Relaxed point defects in Zr6Sc3C8 (P-31m)

Each is one defect in a periodic cell, named by the atoms that it adds and removes. Nearby atoms may have rearranged, and its site needn't be the most stable one. Unless it was free, the lattice is the bulk crystal's, which may come from another functional.

One interstitial H atom (C24HSc9Zr18, net moment 1.8 μB), relaxed in r2SCAN with the lattice free:
52
Lattice="-2.8962 -5.0164 8.1665 -5.7924 0 -8.1665 2.8962 -5.0164 -8.1665" pbc="T T T"
Sc -2.892 -5.022 -12.258
C -3.857 -6.693 -10.839
C -0.962 -5.022 -10.839
C -3.857 -3.35 -10.839
Zr -4.768 -8.272 -9.631
Zr -1.868 -6.796 -9.642
Zr -4.941 -5.022 -9.642
Zr 0.861 -5.022 -9.631
Zr -1.868 -3.247 -9.642
Zr -4.768 -1.771 -9.631
Zr -3.917 -6.796 -6.722
Zr -0.842 -5.022 -6.722
Zr -3.917 -3.247 -6.722
C -4.822 -8.364 -5.526
C -1.926 -6.695 -5.526
C -4.824 -5.022 -5.526
C 0.967 -5.022 -5.526
C -1.926 -3.348 -5.526
C -4.822 -1.679 -5.526
Sc -2.892 -8.372 -4.098
Sc -5.794 -6.697 -4.098
Sc 0.01 -6.697 -4.098
Sc -2.892 -5.022 -4.098
Sc -5.794 -3.346 -4.098
Sc 0.01 -3.346 -4.098
Sc -2.892 -1.671 -4.098
C -0.962 -8.364 -2.671
C -3.858 -6.695 -2.671
C -6.751 -5.022 -2.671
C -0.96 -5.022 -2.671
C -3.858 -3.348 -2.671
C -0.962 -1.679 -2.671
Zr -1.867 -6.796 -1.475
Zr -4.942 -5.022 -1.475
Zr -1.867 -3.247 -1.475
C -2.889 -8.367 -0.015
C -5.791 -6.692 -0.015
C 0.004 -6.697 -0.015
C -5.791 -3.351 -0.015
C 0.004 -3.346 -0.015
C -2.889 -1.676 -0.015
Zr -1.015 -8.272 1.434
Zr -3.916 -6.796 1.445
Zr -6.645 -5.022 1.434
Zr -0.843 -5.022 1.445
Zr -3.916 -3.247 1.445
Zr -1.015 -1.771 1.434
C -1.927 -6.693 2.642
C -4.822 -5.022 2.642
C -1.927 -3.35 2.642
Sc -2.892 -5.022 4.061
H -2.892 -5.022 8.151
